Relaxed structures: Pm-3m ScAl3(100) on Im-3m Na(110)

9 cells of ScAl3(100) on 12 of Na(110), with [021] along [3-31]; the film is strained by +0.3% and −1.1% in the plane and +0.5% along its normal. The learned potential PET-MAD placed the film on the substrate, for up to three pairs of terminations. DFT then relaxed up to 6 Å on each side of the interface, with the rest of the substrate held and the rest of the film rigid, and the same atoms of each slab alone.

The interface (81 Al, 48 Na and 27 Sc atoms), relaxed in r2SCAN+rVV10:
156
Lattice="-6.0382 6.8314 0 -9.6611 -13.6628 0 0 0 35.84" pbc="T T F"
Na -13.283 -8.541 7.018
Na -9.66 -8.541 7.018
Na -14.49 -5.125 7.018
Na -10.867 -5.125 7.018
Na -7.244 -5.125 7.018
Na -12.075 -1.709 7.018
Na -8.452 -1.709 7.018
Na -4.829 -1.709 7.018
Na -9.66 1.707 7.018
Na -6.037 1.707 7.018
Na -2.414 1.707 7.018
Na -7.244 5.122 7.018
Na -10.868 -10.252 9.973
Na -12.075 -6.837 9.973
Na -8.452 -6.837 9.973
Na -13.283 -3.421 9.973
Na -9.66 -3.421 9.973
Na -6.037 -3.421 9.973
Na -10.868 -0.005 9.973
Na -7.245 -0.005 9.973
Na -3.622 -0.005 9.973
Na -8.452 3.41 9.973
Na -4.829 3.41 9.973
Na -6.037 6.826 9.973
Na -13.308 -8.588 12.844
Na -6.065 1.718 12.798
Na -8.492 -11.979 12.896
Na -9.695 -8.568 12.949
Na -6.069 -8.503 12.852
Na -8.468 -1.653 12.866
Na -1.184 -1.675 12.905
Na -2.478 1.685 12.944
Na -10.914 -5.087 13.023
Na -7.256 -5.11 13.009
Na -3.593 -5.082 12.953
Na -4.866 -1.707 12.957
Na -13.012 -3.594 15.818
Na -4.819 3.071 15.818
Na -9.238 -6.548 15.94
Na -10.799 -0.216 15.859
Na -0.436 0.387 15.898
Na -7.257 0.456 15.912
Na -8.235 3.716 15.928
Na -11.107 -10.11 15.975
Na -12.765 -7.224 15.962
Na -5.465 -3.779 15.988
Na -3.735 -0.221 16.003
Na -8.904 -2.959 16.071
Al -2.718 1.575 18.437
Al -9.174 1.882 18.436
Al -10.88 -8.284 18.514
Al -4.241 -2.248 18.495
Al -1.594 -1.123 18.477
Al -8.051 -0.802 18.544
Al -5.399 0.411 18.534
Al -6.518 3.033 18.5
Al -3.855 4.23 18.506
Al -9.705 -11.019 18.554
Al -14.643 -6.809 18.565
Al -5.765 -6.032 18.576
Al -12.072 -5.621 18.559
Al -9.469 -4.586 18.605
Al -6.903 -3.388 18.622
Al -10.661 -1.918 18.559
Al -7.184 -9.832 18.699
Al -8.275 -7.231 18.675
Al -2.355 -3.019 20.513
Al -0.867 0.769 20.542
Al -4.628 2.299 20.525
Sc -11.658 -10.23 20.64
Al -9.057 -9.098 20.627
Al -12.806 -7.575 20.563
Al -7.589 -5.293 20.626
Al -11.344 -3.784 20.622
Al -6.117 -1.493 20.568
Sc -3.488 -0.352 20.626
Al -9.88 0.02 20.554
Sc -7.269 1.151 20.638
Sc -5.766 4.945 20.645
Sc -6.435 -7.947 20.728
Sc -10.203 -6.439 20.703
Sc -13.951 -4.927 20.718
Sc -4.971 -4.148 20.657
Sc -8.748 -2.642 20.698
Al -9.807 -10.996 22.696
Al -7.184 -9.854 22.718
Al -10.944 -8.342 22.697
Al -8.324 -7.194 22.714
Al -14.7 -6.829 22.694
Al -5.702 -6.043 22.704
Al -12.081 -5.685 22.708
Al -9.463 -4.539 22.712
Al -6.844 -3.392 22.696
Al -4.229 -2.252 22.676
Al -10.6 -1.876 22.71
Al -1.617 -1.125 22.669
Al -7.987 -0.735 22.689
Al -5.37 0.401 22.673
Al -2.755 1.532 22.671
Al -9.126 1.92 22.676
Al -6.511 3.05 22.673
Al -3.893 4.187 22.676
Sc -11.679 -10.231 24.746
Al -9.058 -9.092 24.744
Sc -6.446 -7.954 24.746
Al -12.815 -7.573 24.744
Sc -10.203 -6.436 24.746
Al -7.582 -5.296 24.744
Sc -13.96 -4.917 24.746
Sc -4.97 -4.159 24.746
Al -11.339 -3.778 24.744
Al -2.349 -3.019 24.744
Sc -8.727 -2.64 24.746
Al -6.106 -1.501 24.744
Sc -3.494 -0.363 24.746
Al -9.863 0.017 24.744
Al -0.873 0.776 24.744
Sc -7.251 1.155 24.746
Al -4.63 2.294 24.744
Sc -5.775 4.95 24.746
Al -9.793 -10.982 26.821
Al -7.181 -9.847 26.821
Al -10.938 -8.329 26.821
Al -8.318 -7.186 26.821
Al -14.695 -6.811 26.821
Al -5.705 -6.052 26.821
Al -12.075 -5.668 26.821
Al -9.462 -4.533 26.821
Al -6.841 -3.391 26.821
Al -4.229 -2.256 26.821
Al -10.599 -1.873 26.821
Al -1.608 -1.114 26.821
Al -7.986 -0.738 26.821
Al -5.365 0.404 26.821
Al -2.753 1.539 26.821
Al -9.123 1.922 26.821
Al -6.51 3.057 26.821
Al -3.889 4.199 26.821
Sc -11.677 -10.229 28.835
Sc -6.444 -7.952 28.835
Sc -10.201 -6.434 28.835
Sc -13.959 -4.916 28.835
Sc -4.968 -4.157 28.835
Sc -8.725 -2.639 28.835
Sc -3.492 -0.362 28.835
Sc -7.249 1.156 28.835
Sc -5.773 4.952 28.835
Al -9.059 -9.088 28.858
Al -12.816 -7.57 28.858
Al -7.583 -5.293 28.858
Al -11.34 -3.775 28.858
Al -2.35 -3.016 28.858
Al -6.107 -1.498 28.858
Al -9.864 0.02 28.858
Al -0.874 0.779 28.858
Al -4.631 2.297 28.858

The strained slab of Pm-3m ScAl3(100) alone (81 Al and 27 Sc atoms), relaxed in r2SCAN+rVV10:
108
Lattice="-6.0382 6.8314 0 -9.6611 -13.6628 0 0 0 24" pbc="T T F"
Al -9.801 -10.991 6.849
Al -8.326 -7.195 6.848
Al -12.082 -5.678 6.848
Al -6.85 -3.401 6.849
Al -10.607 -1.882 6.849
Al -1.616 -1.123 6.85
Al -5.373 0.395 6.849
Al -9.131 1.914 6.849
Al -3.898 4.19 6.849
Al -7.183 -9.856 6.852
Al -10.941 -8.337 6.852
Al -14.698 -6.818 6.853
Al -5.709 -6.061 6.853
Al -9.465 -4.541 6.852
Al -4.231 -2.265 6.853
Al -7.989 -0.747 6.852
Al -2.756 1.531 6.853
Al -6.513 3.049 6.853
Al -9.062 -9.096 8.897
Al -12.819 -7.578 8.896
Al -7.587 -5.301 8.897
Al -11.344 -3.783 8.897
Al -2.353 -3.024 8.898
Al -6.111 -1.506 8.897
Al -9.868 0.013 8.897
Al -0.878 0.772 8.897
Al -4.635 2.289 8.898
Sc -11.679 -10.235 8.963
Sc -6.447 -7.958 8.965
Sc -10.204 -6.441 8.964
Sc -13.961 -4.922 8.965
Sc -4.971 -4.163 8.964
Sc -8.728 -2.645 8.964
Sc -3.495 -0.368 8.963
Sc -7.252 1.15 8.963
Sc -5.775 4.946 8.963
Al -9.8 -10.993 10.994
Al -7.185 -9.856 10.993
Al -10.942 -8.338 10.993
Al -8.323 -7.198 10.994
Al -14.699 -6.82 10.993
Al -5.709 -6.06 10.993
Al -12.08 -5.68 10.994
Al -9.466 -4.542 10.993
Al -6.848 -3.403 10.994
Al -4.233 -2.265 10.993
Al -10.605 -1.885 10.994
Al -1.614 -1.126 10.994
Al -7.99 -0.747 10.993
Al -5.372 0.392 10.994
Al -2.757 1.53 10.993
Al -9.129 1.91 10.994
Al -6.514 3.048 10.993
Al -3.896 4.187 10.994
Sc -11.679 -10.235 13.039
Al -9.058 -9.095 13.038
Sc -6.446 -7.957 13.039
Al -12.816 -7.577 13.038
Sc -10.203 -6.439 13.039
Al -7.582 -5.3 13.038
Sc -13.96 -4.921 13.039
Sc -4.97 -4.162 13.039
Al -11.339 -3.782 13.038
Al -2.349 -3.023 13.038
Sc -8.727 -2.644 13.039
Al -6.106 -1.505 13.038
Sc -3.494 -0.367 13.039
Al -9.864 0.013 13.038
Al -0.873 0.772 13.038
Sc -7.251 1.151 13.039
Al -4.63 2.29 13.038
Sc -5.775 4.946 13.039
Al -9.794 -10.985 15.114
Al -7.181 -9.851 15.114
Al -10.938 -8.332 15.114
Al -8.318 -7.19 15.114
Al -14.695 -6.814 15.114
Al -5.705 -6.055 15.114
Al -12.075 -5.672 15.114
Al -9.462 -4.537 15.114
Al -6.842 -3.395 15.114
Al -4.229 -2.26 15.114
Al -10.599 -1.877 15.114
Al -1.609 -1.118 15.114
Al -7.986 -0.742 15.114
Al -5.366 0.4 15.114
Al -2.753 1.535 15.114
Al -9.123 1.918 15.114
Al -6.51 3.053 15.114
Al -3.89 4.196 15.114
Sc -11.678 -10.233 17.128
Sc -6.444 -7.956 17.128
Sc -10.201 -6.438 17.128
Sc -13.959 -4.92 17.128
Sc -4.968 -4.161 17.128
Sc -8.726 -2.643 17.128
Sc -3.492 -0.365 17.128
Sc -7.249 1.153 17.128
Sc -5.774 4.948 17.128
Al -9.059 -9.092 17.152
Al -12.816 -7.574 17.152
Al -7.583 -5.297 17.152
Al -11.34 -3.779 17.152
Al -2.35 -3.02 17.152
Al -6.107 -1.502 17.152
Al -9.864 0.016 17.152
Al -0.874 0.776 17.152
Al -4.631 2.294 17.152

The interface (81 Al, 48 Na and 27 Sc atoms), relaxed in r2SCAN+rVV10:
156
Lattice="-6.0382 6.8314 0 -9.6611 -13.6628 0 0 0 35.84" pbc="T T F"
Na -13.283 -8.541 6.946
Na -9.66 -8.541 6.946
Na -14.49 -5.125 6.946
Na -10.867 -5.125 6.946
Na -7.244 -5.125 6.946
Na -12.075 -1.709 6.946
Na -8.452 -1.709 6.946
Na -4.829 -1.709 6.946
Na -9.66 1.707 6.946
Na -6.037 1.707 6.946
Na -2.414 1.707 6.946
Na -7.244 5.122 6.946
Na -10.868 -10.252 9.901
Na -12.075 -6.837 9.901
Na -8.452 -6.837 9.901
Na -13.283 -3.421 9.901
Na -9.66 -3.421 9.901
Na -6.037 -3.421 9.901
Na -10.868 -0.005 9.901
Na -7.245 -0.005 9.901
Na -3.622 -0.005 9.901
Na -8.452 3.41 9.901
Na -4.829 3.41 9.901
Na -6.037 6.826 9.901
Na -13.325 -8.625 12.739
Na -4.817 -1.611 12.698
Na -6.073 1.664 12.749
Na -9.658 -8.556 12.825
Na -8.48 -1.657 12.771
Na -2.422 1.73 12.766
Na -8.491 -11.97 12.871
Na -6.041 -8.51 12.867
Na -3.63 -5.074 12.897
Na -1.215 -1.708 12.861
Na -10.952 -5.13 12.952
Na -7.257 -5.062 12.961
Na -5.537 -2.829 15.722
Na -3.373 0.085 15.719
Na -5.097 3.17 15.698
Na -9.708 -13.607 15.812
Na -10.961 -10.291 15.775
Na -12.622 -7.413 15.799
Na -9.243 -6.667 15.805
Na -5.215 -6.615 15.838
Na -13.077 -3.483 15.833
Na -9.061 -3.307 15.811
Na -7.365 0.079 15.764
Na -8.369 3.476 15.836
Sc -9.479 -11.383 18.634
Al -10.647 -8.708 18.625
Sc -11.793 -6.033 18.645
Sc -6.576 -3.849 18.647
Sc -1.328 -1.524 18.606
Sc -5.107 -0.012 18.603
Al -2.456 1.143 18.627
Sc -8.883 1.484 18.626
Al -6.256 2.64 18.644
Sc -3.608 3.797 18.614
Sc -8.001 -7.621 18.671
Al -14.397 -7.213 18.691
Al -9.182 -4.947 18.692
Al -3.959 -2.671 18.651
Sc -10.363 -2.271 18.668
Al -7.723 -1.184 18.658
Al -5.433 -6.468 18.83
Al -12.934 -3.417 18.835
Al -11.395 -10.634 20.638
Al -5.832 -1.908 20.649
Al -3.214 -0.767 20.631
Al -6.972 0.749 20.641
Al -4.353 1.888 20.635
Al -8.112 3.406 20.644
Al -5.494 4.544 20.64
Al -8.8 -9.49 20.687
Al -6.163 -8.359 20.72
Al -12.527 -7.978 20.654
Al -9.922 -6.844 20.661
Al -7.321 -5.698 20.697
Al -13.68 -5.335 20.684
Al -4.683 -4.55 20.676
Al -11.043 -4.189 20.698
Al -8.445 -3.046 20.664
Al -9.57 -0.396 20.689
Al -0.6 0.373 20.65
Sc -9.523 -11.396 22.728
Al -10.665 -8.741 22.742
Sc -8.049 -7.598 22.741
Al -14.418 -7.225 22.734
Al -5.423 -6.457 22.747
Sc -11.799 -6.087 22.734
Sc -6.565 -3.799 22.732
Al -12.942 -3.428 22.747
Al -3.948 -2.659 22.733
Sc -10.315 -2.289 22.742
Sc -1.334 -1.527 22.715
Al -7.701 -1.144 22.74
Sc -5.088 -0.006 22.714
Al -2.475 1.13 22.726
Sc -8.842 1.513 22.727
Al -6.23 2.648 22.725
Sc -3.616 3.784 22.715
Al -9.182 -4.943 22.751
Al -11.395 -10.635 24.792
Al -8.781 -9.496 24.792
Al -6.162 -8.358 24.792
Al -12.538 -7.978 24.792
Al -9.919 -6.84 24.792
Al -7.305 -5.7 24.792
Al -13.676 -5.322 24.792
Al -4.686 -4.562 24.792
Al -11.062 -4.182 24.792
Al -8.443 -3.044 24.792
Al -5.829 -1.905 24.792
Al -3.21 -0.767 24.792
Al -9.586 -0.387 24.792
Al -0.596 0.372 24.792
Al -6.967 0.751 24.792
Al -4.353 1.89 24.792
Al -8.111 3.408 24.792
Al -5.491 4.546 24.792
Sc -9.519 -11.395 26.823
Sc -8.043 -7.6 26.823
Sc -11.8 -6.082 26.823
Sc -6.567 -3.805 26.823
Sc -10.325 -2.287 26.823
Sc -1.334 -1.528 26.823
Sc -5.091 -0.01 26.823
Sc -8.848 1.508 26.823
Sc -3.615 3.786 26.823
Al -10.658 -8.737 26.886
Al -14.415 -7.219 26.886
Al -5.425 -6.46 26.886
Al -9.182 -4.942 26.886
Al -12.939 -3.424 26.886
Al -3.949 -2.665 26.886
Al -7.706 -1.146 26.886
Al -2.473 1.131 26.886
Al -6.23 2.649 26.886
Al -11.398 -10.632 28.935
Al -8.78 -9.497 28.932
Al -6.165 -8.355 28.935
Al -12.537 -7.979 28.932
Al -9.922 -6.837 28.935
Al -7.304 -5.702 28.932
Al -13.679 -5.318 28.935
Al -4.689 -4.559 28.935
Al -11.061 -4.184 28.932
Al -8.446 -3.041 28.935
Al -5.828 -1.907 28.932
Al -3.213 -0.764 28.935
Al -9.585 -0.389 28.932
Al -0.595 0.371 28.932
Al -6.97 0.754 28.935
Al -4.352 1.889 28.932
Al -8.109 3.407 28.932
Al -5.494 4.549 28.935

The strained slab of Pm-3m ScAl3(100) alone (81 Al and 27 Sc atoms), relaxed in r2SCAN+rVV10:
108
Lattice="-6.0382 6.8314 0 -9.6611 -13.6628 0 0 0 24" pbc="T T F"
Sc -9.521 -11.394 6.814
Sc -8.045 -7.599 6.814
Sc -11.802 -6.081 6.814
Sc -6.569 -3.804 6.814
Sc -10.326 -2.285 6.814
Sc -1.336 -1.526 6.814
Sc -5.093 -0.008 6.814
Sc -8.851 1.51 6.814
Sc -3.617 3.787 6.814
Al -10.662 -8.737 6.931
Al -14.419 -7.219 6.931
Al -5.429 -6.46 6.931
Al -9.186 -4.942 6.931
Al -12.943 -3.424 6.931
Al -3.953 -2.665 6.931
Al -7.71 -1.147 6.931
Al -2.477 1.13 6.931
Al -6.234 2.648 6.931
Al -11.4 -10.635 8.867
Al -8.783 -9.496 8.87
Al -6.167 -8.358 8.867
Al -12.54 -7.978 8.87
Al -9.924 -6.84 8.867
Al -7.307 -5.701 8.87
Al -13.681 -5.322 8.867
Al -4.691 -4.563 8.867
Al -11.064 -4.183 8.87
Al -8.448 -3.045 8.867
Al -5.831 -1.906 8.87
Al -3.215 -0.768 8.867
Al -9.588 -0.388 8.87
Al -0.598 0.371 8.87
Al -6.972 0.751 8.867
Al -4.355 1.889 8.87
Al -8.113 3.407 8.87
Al -5.496 4.546 8.867
Sc -9.521 -11.395 10.945
Sc -8.045 -7.599 10.945
Sc -11.802 -6.081 10.945
Sc -6.569 -3.804 10.945
Sc -10.326 -2.286 10.945
Sc -1.336 -1.527 10.945
Sc -5.093 -0.009 10.945
Sc -8.85 1.509 10.945
Sc -3.617 3.786 10.945
Al -10.662 -8.738 10.956
Al -14.419 -7.22 10.956
Al -5.429 -6.46 10.956
Al -9.186 -4.942 10.956
Al -12.943 -3.424 10.956
Al -3.953 -2.665 10.956
Al -7.71 -1.147 10.956
Al -2.477 1.13 10.956
Al -6.234 2.648 10.956
Al -11.398 -10.636 13.007
Al -8.785 -9.497 13.007
Al -6.165 -8.359 13.007
Al -12.542 -7.978 13.007
Al -9.922 -6.841 13.007
Al -7.309 -5.701 13.007
Al -13.679 -5.322 13.007
Al -4.689 -4.563 13.007
Al -11.066 -4.183 13.007
Al -8.446 -3.045 13.007
Al -5.833 -1.906 13.007
Al -3.213 -0.768 13.007
Al -9.59 -0.388 13.007
Al -0.6 0.371 13.007
Al -6.97 0.75 13.007
Al -4.357 1.889 13.007
Al -8.114 3.407 13.007
Al -5.494 4.545 13.007
Sc -9.523 -11.396 15.038
Sc -8.047 -7.601 15.038
Sc -11.804 -6.083 15.038
Sc -6.571 -3.806 15.038
Sc -10.328 -2.288 15.038
Sc -1.338 -1.529 15.038
Sc -5.095 -0.011 15.038
Sc -8.852 1.508 15.038
Sc -3.619 3.785 15.038
Al -10.662 -8.738 15.101
Al -14.419 -7.22 15.101
Al -5.429 -6.461 15.101
Al -9.186 -4.943 15.101
Al -12.943 -3.425 15.101
Al -3.953 -2.665 15.101
Al -7.71 -1.147 15.101
Al -2.477 1.13 15.101
Al -6.234 2.648 15.101
Al -8.784 -9.498 17.147
Al -12.541 -7.98 17.147
Al -7.308 -5.703 17.147
Al -11.065 -4.185 17.147
Al -5.832 -1.908 17.147
Al -9.589 -0.389 17.147
Al -0.598 0.37 17.147
Al -4.356 1.888 17.147
Al -8.113 3.406 17.147
Al -11.401 -10.633 17.15
Al -6.168 -8.356 17.15
Al -9.925 -6.837 17.15
Al -13.682 -5.319 17.15
Al -4.692 -4.56 17.15
Al -8.449 -3.042 17.15
Al -3.216 -0.765 17.15
Al -6.973 0.753 17.15
Al -5.497 4.548 17.15
